Relaxed structures: P63/mmc BN(0001) on P3121 B2O3(01-11)

7 cells of BN(0001) on 1 of B2O3(01-11), with [1-100] along [2-1-10]; the film is strained by +2.8% and −0.2% in the plane and +0.7% along its normal. The learned potential PET-MAD placed the film on the substrate, for up to three pairs of terminations. DFT then relaxed up to 6 Å on each side of the interface, with the rest of the substrate held and the rest of the film rigid, and the same atoms of each slab alone.

The interface (72 B, 42 N and 45 O atoms), relaxed in r2SCAN+rVV10:
159
Lattice="4.3238 0 0 2.1619 9.0063 0 0 0 50.4" pbc="T T F"
O 2.57 7.676 7.409
O 0.463 1.023 7.697
O 4.031 5.937 7.936
B 6.315 8.814 7.855
O 1.55 4.587 8.243
B 4.513 4.744 8.322
B 3.13 6.853 8.357
O 3.711 3.671 8.644
B 2.34 3.559 8.657
O 5.212 8.745 8.69
B 0.723 1.622 8.909
O 1.827 2.389 9.117
O 2.824 7.083 9.689
B 3.348 0.27 9.91
O 4.375 1.181 10.036
O 4.47 5.863 10.837
B 3.411 6.724 10.871
O 4.808 8.847 10.995
O 1.846 4.427 11.456
B 5.137 5.228 11.846
O 3.703 3.112 11.898
B 2.342 3.252 11.939
O 2.838 7.156 12.048
B 4.495 2.049 12.233
B 2.959 0.071 12.304
O 1.535 2.202 12.287
O 4 0.864 12.698
O 4.848 5.508 13.156
B 3.355 7.589 13.247
O 4.427 8.443 13.304
O 2.265 4.308 14.248
B 5.517 5.161 14.304
O 2.686 7.243 14.395
O 4 2.881 14.853
B 2.959 3.673 15.247
O 1.535 1.542 15.265
B 4.495 1.696 15.319
O 4.971 5.597 15.478
B 2.334 0.492 15.639
O 3.697 0.645 15.692
B 2.959 7.521 15.71
O 4 8.313 16.104
O 2.686 3.951 16.562
B 5.517 6.032 16.653
O 2.265 6.886 16.709
O 4.427 2.751 17.653
B 3.355 3.604 17.71
O 4.848 5.686 17.801
O 1.838 1.324 18.259
B 0.763 2.072 18.636
B 2.333 0.134 18.732
O 5.862 8.986 18.663
O 2.833 4.043 18.899
B 2.339 7.933 19.032
B 5.145 5.958 19.114
O 3.7 8.073 19.063
O 1.846 6.762 19.517
O 4.758 2.288 19.951
B 3.402 4.475 20.077
O 4.476 5.323 20.119
O 2.188 0.994 20.916
B 1.147 1.893 21.038
O 2.808 4.11 21.254
O 6.132 8.791 21.851
B 2.864 0.557 22.043
O 0.846 2.432 22.259
O 3.694 7.53 22.375
B 2.319 7.635 22.353
B 3.105 4.34 22.584
B 4.493 6.451 22.7
O 5.857 6.609 22.78
O 4.01 5.239 23.034
B 1.949 2.373 23.092
O 2.605 1.166 23.244
O 2.525 3.525 23.522
N 0.49 0.999 26.247
N 4.817 6.145 26.244
N 2.656 7.432 26.232
B 6.264 8.718 26.249
B 1.94 0.999 26.273
N 2.652 2.284 26.293
B 4.1 2.287 26.269
B 1.942 3.574 26.279
N 4.815 3.571 26.259
N 2.655 4.86 26.285
B 4.102 4.858 26.26
B 1.943 6.142 26.255
B 4.106 7.431 26.252
N 4.816 8.719 26.258
B 0.561 0.991 29.555
N 2.01 0.992 29.553
B 2.724 2.278 29.552
N 4.173 2.278 29.554
N 2.01 3.564 29.555
B 4.885 3.565 29.551
B 2.723 4.851 29.555
N 4.171 4.851 29.553
N 2.008 6.136 29.552
B 4.883 6.139 29.553
B 2.72 7.423 29.552
N 4.169 7.425 29.551
B 4.884 8.711 29.553
N 6.332 8.711 29.551
N 0.502 0.999 32.81
B 1.951 0.999 32.811
N 2.664 2.286 32.81
B 4.113 2.286 32.811
B 1.951 3.572 32.811
N 4.826 3.572 32.81
N 2.664 4.859 32.81
B 4.113 4.859 32.811
B 1.951 6.146 32.811
N 4.826 6.146 32.81
N 2.664 7.432 32.81
B 4.113 7.432 32.811
N 4.826 8.719 32.81
B 6.275 8.719 32.811
B 0.503 1.002 36.068
N 1.953 1.002 36.068
B 2.665 2.288 36.068
N 4.115 2.288 36.068
N 1.953 3.575 36.068
B 4.827 3.575 36.068
B 2.665 4.861 36.068
N 4.115 4.861 36.068
N 1.953 6.148 36.068
B 4.827 6.148 36.068
B 2.665 7.435 36.068
N 4.115 7.435 36.068
B 4.827 8.721 36.068
N 6.277 8.721 36.068
N 0.499 0.989 39.453
B 1.947 0.99 39.453
N 2.66 2.276 39.453
B 4.109 2.276 39.453
B 1.948 3.563 39.453
N 4.822 3.562 39.453
N 2.66 4.849 39.453
B 4.109 4.849 39.453
B 1.948 6.136 39.453
N 4.822 6.135 39.453
N 2.66 7.422 39.453
B 4.109 7.423 39.453
N 4.822 8.709 39.453
B 6.271 8.709 39.453
B 0.522 0.996 42.81
N 1.97 0.996 42.811
B 2.683 2.283 42.81
N 4.132 2.283 42.811
N 1.97 3.569 42.811
B 4.845 3.569 42.81
B 2.684 4.856 42.81
N 4.132 4.856 42.811
N 1.97 6.142 42.811
B 4.845 6.142 42.81
B 2.683 7.429 42.81
N 4.132 7.429 42.811
B 4.845 8.716 42.81
N 6.294 8.716 42.811

The strained slab of P63/mmc BN(0001) alone (42 B and 42 N atoms), relaxed in r2SCAN+rVV10:
84
Lattice="4.3238 0 0 2.1619 9.0063 0 0 0 30.24" pbc="T T F"
N 0.546 0.98 6.747
B 1.995 0.98 6.748
N 2.708 2.266 6.747
B 4.157 2.266 6.748
B 1.995 3.553 6.748
N 4.87 3.553 6.747
N 2.708 4.84 6.747
B 4.157 4.839 6.748
B 1.995 6.126 6.748
N 4.87 6.126 6.747
N 2.708 7.413 6.747
B 4.157 7.413 6.748
N 4.87 8.699 6.747
B 6.319 8.699 6.748
B 0.556 0.989 10.102
N 2.005 0.989 10.101
B 2.718 2.276 10.102
N 4.167 2.276 10.101
N 2.005 3.562 10.101
B 4.88 3.562 10.102
B 2.718 4.849 10.101
N 4.167 4.849 10.101
N 2.005 6.135 10.101
B 4.88 6.135 10.102
B 2.718 7.422 10.101
N 4.167 7.422 10.101
B 4.88 8.709 10.102
N 6.329 8.709 10.102
N 0.545 0.992 13.492
B 1.994 0.992 13.492
N 2.707 2.278 13.492
B 4.156 2.278 13.492
B 1.994 3.565 13.492
N 4.869 3.565 13.492
N 2.707 4.851 13.492
B 4.156 4.852 13.492
B 1.994 6.138 13.492
N 4.869 6.138 13.492
N 2.707 7.425 13.492
B 4.156 7.425 13.492
N 4.869 8.711 13.492
B 6.318 8.711 13.492
B 0.547 0.994 16.749
N 1.996 0.994 16.75
B 2.708 2.281 16.749
N 4.158 2.281 16.75
N 1.996 3.567 16.75
B 4.87 3.567 16.749
B 2.708 4.854 16.749
N 4.158 4.854 16.75
N 1.996 6.141 16.75
B 4.87 6.141 16.749
B 2.708 7.427 16.749
N 4.158 7.427 16.75
B 4.87 8.714 16.749
N 6.319 8.714 16.75
N 0.541 0.982 20.135
B 1.99 0.982 20.135
N 2.703 2.268 20.135
B 4.152 2.269 20.135
B 1.99 3.555 20.135
N 4.865 3.555 20.135
N 2.703 4.841 20.135
B 4.152 4.842 20.135
B 1.99 6.129 20.135
N 4.865 6.128 20.135
N 2.703 7.414 20.135
B 4.152 7.415 20.135
N 4.865 8.701 20.135
B 6.314 8.702 20.135
B 0.565 0.989 23.492
N 2.013 0.988 23.493
B 2.727 2.275 23.492
N 4.175 2.275 23.493
N 2.013 3.562 23.493
B 4.888 3.562 23.492
B 2.727 4.848 23.492
N 4.175 4.848 23.493
N 2.013 6.135 23.493
B 4.888 6.135 23.492
B 2.727 7.422 23.492
N 4.175 7.421 23.493
B 4.888 8.708 23.492
N 6.337 8.708 23.493
